Relaxed surfaces of Lu2ZrN2 (P-3m1)

Miller indices refer to the conventional cell with roughly a = 3.4 Å, c = 8.2 Å. A slab's termination, or an adsorbate's site, needn't be the most stable one. Unless it was free, the lattice is the bulk crystal's, which may come from another functional.

A (0001) slab (4 Lu, 4 N and 2 Zr atoms), relaxed in r2SCAN+rVV10:
10
Lattice="3.3229 0 0 -1.6614 2.8777 0 0 0 28.5341" pbc="T T F"
Lu 1.661 0.959 7.594
N 0 1.918 8.871
Zr 0 0 10.178
N 1.661 0.959 11.516
Lu 0 1.918 12.755
Lu 1.661 0.959 15.779
N 0 1.918 17.018
Zr 0 0 18.356
N 1.661 0.959 19.663
Lu 0 1.918 20.94

A (10-12) slab (12 Lu, 12 N and 6 Zr atoms), relaxed in r2SCAN+rVV10:
30
Lattice="3.3229 0 0 0 9.9895 0 0 0 27.1813" pbc="T T F"
Lu 1.661 1.414 7.549
N 0 9.895 7.657
Lu 1.661 5.161 7.766
N 0 6.676 7.765
Zr 1.661 8.29 7.91
Lu 0 9.932 10.032
Lu 0 3.45 10.096
N 1.661 5.029 10.061
Zr 0 6.677 10.105
N 1.661 8.295 10.06
Lu 1.661 8.227 12.332
N 0 3.385 12.423
Zr 1.661 5.012 12.399
N 0 6.64 12.421
Lu 1.661 1.826 12.505
Lu 0 6.547 14.676
Lu 0 0.146 14.849
N 1.661 1.733 14.76
Zr 0 3.361 14.782
N 1.661 4.988 14.758
N 0 0.078 17.122
Zr 1.661 1.696 17.076
N 0 3.344 17.12
Lu 1.661 4.923 17.085
Lu 1.661 8.43 17.149
Zr 0 0.083 19.272
N 1.661 1.697 19.416
Lu 0 3.212 19.415
N 1.661 8.467 19.525
Lu 0 6.959 19.632

A (10-13) slab (12 Lu, 12 N and 6 Zr atoms), relaxed in r2SCAN+rVV10:
30
Lattice="3.3229 0 0 1.6614 11.8826 0 0 0 26.2169" pbc="T T F"
Lu 3.323 2.55 7.601
N 1.661 4.034 7.923
Zr 3.323 5.575 8.373
N 1.661 7.194 8.446
Lu 3.323 8.692 8.642
Lu 1.661 0.353 9.534
N 3.323 1.912 9.808
Zr 1.661 3.514 10.195
N 3.323 5.129 10.466
Lu 1.661 6.739 10.782
Lu 1.661 10.152 11.523
N 3.323 11.705 11.795
Zr 3.323 1.429 12.119
N 1.661 3.006 12.461
Lu 3.323 4.584 12.665
Lu 3.323 8.065 13.552
N 1.661 9.643 13.756
Zr 3.323 11.221 14.098
N 3.323 0.944 14.422
Lu 1.661 2.497 14.694
Lu 1.661 5.911 15.435
N 3.323 7.52 15.75
Zr 1.661 9.135 16.022
N 3.323 10.737 16.409
Lu 3.323 0.414 16.683
Lu 3.323 3.957 17.575
N 1.661 5.455 17.771
Zr 3.323 7.074 17.843
N 1.661 8.615 18.294
Lu 3.323 10.099 18.615

A (10-11) slab (12 Lu, 12 N and 6 Zr atoms), relaxed in r2SCAN+rVV10:
30
Lattice="3.3229 0 0 1.6614 8.6571 0 0 0 30.7241" pbc="T T F"
Lu 1.661 1.823 7.523
N 3.323 0.418 8.052
Zr 3.323 7.647 8.763
N 1.661 6.089 9.086
Lu 3.323 4.605 9.409
Lu 3.323 1.201 10.311
N 3.323 8.27 10.816
Zr 1.661 6.722 11.32
N 3.323 5.143 11.723
Lu 1.661 3.672 12.239
Lu 1.661 0.2 13.019
N 1.661 7.353 13.549
Zr 3.323 5.785 13.997
N 1.661 4.21 14.479
Lu 3.323 2.722 14.97
Lu 1.661 7.896 15.754
N 3.323 6.409 16.245
Zr 1.661 4.833 16.727
N 3.323 3.266 17.175
Lu 1.661 1.761 17.705
Lu 3.323 6.947 18.485
N 1.661 5.475 19.001
Zr 3.323 3.896 19.404
N 1.661 2.349 19.908
Lu 3.323 0.761 20.413
Lu 1.661 6.013 21.315
N 3.323 4.529 21.638
Zr 1.661 2.971 21.961
N 3.323 1.543 22.672
Lu 1.661 0.138 23.201
